Relaxed structures from a DFT study of an interstitial O2 molecule in amorphous In-Ga-Zn oxide (In:Ga:Zn = 1:3:2)

They can include metastable forms and reference structures, such as a clean host or a free molecule. Learned potentials proposed many of the starting structures, and made any amorphous part.

A periodic cell (Ga36In12O98Zn24, charge -2), relaxed in HSE06:
170
Lattice="12.8947 0 0 0 12.8947 0 0 0 12.8947" pbc="T T T"
O 11.817 0.221 0.044
O 9.719 2.922 0.23
Ga 10.714 4.455 0.24
O 11.239 8.377 0.24
O 6.318 7.022 0.602
O 3.226 7.455 0.583
Zn 3.508 3.258 0.729
O 6.465 12.718 0.724
O 7.129 2.911 0.84
Ga 8.035 11.606 0.761
Ga 0.751 4.906 0.857
O 12.265 3.695 0.952
O 4.204 10.375 1.02
Zn 2.317 11.057 1.123
O 0.903 9.62 1.203
O 9.168 0.156 1.274
In 5.059 8.506 1.304
Ga 10.204 9.675 1.333
In 6.661 4.963 1.455
O 10.301 5.714 1.508
O 0.284 6.565 1.518
Ga 6.237 1.371 1.638
Ga 10.913 12.585 1.557
O 2.251 4.404 1.729
Ga 11.476 7.11 1.682
Zn 1.816 7.867 1.772
O 4.582 2.147 1.878
O 0.969 1.514 1.965
Zn 8.933 2.037 1.978
O 8.559 10.155 2.023
O 11.405 10.893 2.032
O 10.881 8.405 2.819
O 2.65 11.919 2.836
In 12.232 2.519 2.866
O 5.138 4.561 2.887
Zn 4.546 11.225 2.929
Zn 2.544 0.962 2.967
O 7.933 5.441 3.031
O 11.265 0.593 3.117
O 7.379 1.694 3.102
O 4.439 7.636 3.082
O 5.985 9.792 3.083
Ga 9.693 5.008 3.167
O 5.466 0.045 3.343
O 10.09 3.186 3.283
In 12.664 9.785 3.267
Ga 1.908 4.221 3.515
O 1.301 8.429 3.586
Ga 7.641 10.237 3.593
Ga 4.674 2.8 3.654
O 0.098 4.292 3.725
Ga 4.415 5.982 3.775
O 4.389 0.739 3.994
O 2.814 2.757 4.067
O 2.64 5.737 4.206
O 8.231 11.907 4.217
O 10.81 5.96 4.274
O 0.516 11.445 4.316
Ga 12.343 0.025 4.517
Ga 7.132 0.529 4.519
Zn 4.662 8.843 4.589
O 0.036 1.698 4.763
Zn 7.207 5.67 4.821
O 3.936 10.669 4.827
Ga 1.808 7.283 4.906
In 10.31 7.878 4.989
O 8.648 9.443 5.016
Ga 2.315 11.515 4.967
O 11.373 9.703 5.125
O 5.527 2.612 5.247
Zn 9.444 2.843 5.292
Ga 12.232 5.02 5.283
O 5.381 5.991 5.348
In 9.741 11.22 5.485
O 8.281 4.356 5.743
O 8.368 6.997 5.714
O 2.496 0.267 5.809
O 0.369 6.569 5.762
O 3.295 7.861 5.808
O 8.132 1.464 5.875
O 6.085 12.582 5.931
O 5.984 9.144 6.045
O 11.461 12.259 6.024
O 10.839 4.01 6.192
In 4.393 1.108 6.297
In 1.389 2.068 6.254
Zn 5.204 10.895 6.338
Zn 6.904 3.192 6.386
Ga 7.592 8.493 6.358
Zn 12.658 10.386 6.413
O 1.658 10.473 6.525
O 0.431 4.019 6.611
Ga 4.316 6.65 6.742
Zn 9.464 5.563 6.81
O 10.781 7.127 6.915
O 3.154 2.62 7.077
Zn 1.155 5.666 7.399
O 9.087 11.791 7.379
O 3.098 5.502 7.514
In 7.289 0.208 7.567
Ga 11.779 3.177 7.613
Zn 11.211 0.258 7.737
O 12.839 1.6 7.744
O 10.294 1.942 8.047
O 8.364 8.838 8.035
Ga 2.63 10.045 8.008
O 4.226 10.928 8.013
O 5.408 1.143 8.114
O 6.524 3.819 8.133
O 5.496 6.963 8.101
Ga 11.888 7.682 8.243
O 12.345 9.506 8.181
Ga 3.203 3.895 8.336
Ga 8.476 10.605 8.639
Zn 6.768 5.589 8.691
O 8.73 5.921 8.731
O 2.983 8.384 8.669
O 0.396 6.669 8.837
O 6.831 11.35 8.798
O 11.662 4.274 9.074
O 7.684 1.331 9.221
Ga 6.128 2.409 9.252
Ga 8.992 7.658 9.336
O 11.99 12.272 9.349
O 1.742 3.619 9.423
Ga 4.55 7.708 9.541
Ga 12.846 10.633 9.545
Ga 5.269 10.722 9.535
Zn 0.306 1.061 9.583
Ga 9.338 1.892 9.589
O 1.784 10.729 9.595
O 4.347 3.396 9.739
O 10.763 7.576 9.728
O 2.136 0.628 9.908
Zn 10.064 4.949 9.876
Zn 1.721 7.567 9.935
O 9.422 10.417 10.128
O 5.502 9.063 10.233
Zn 2.805 2.314 10.528
O 9.153 3.421 10.588
In 0.193 4.25 10.582
O 6.087 5.935 10.554
O 3.389 6.646 10.556
Ga 2.622 12 10.749
O 9.892 0.734 10.891
O 4.429 11.685 10.895
O 8.281 7.813 11.044
O 6.438 2.99 11.069
Ga 5.228 4.383 11.056
O 12.709 2.205 11.205
In 10.667 11.788 11.191
O 12.292 10.486 11.301
Zn 11.671 7.207 11.368
O 0.55 7.977 11.439
Zn 8.285 9.692 11.538
O 11.292 5.294 11.597
Ga 7.148 6.663 11.886
Zn 10.967 1.8 12.069
Ga 8.004 3.338 12.081
O 1.416 5.2 12.063
Ga 3.089 6.112 12.269
O 2.61 2.17 12.38
O 1.862 12.075 12.431
Ga 0.015 9.313 12.544
O 4.378 4.759 12.616
O 7.942 5.146 12.604
O 6.968 10.415 12.63
Zn 5.307 11.409 12.613
In 0.943 1.058 12.834
O 9.653 10.776 12.757
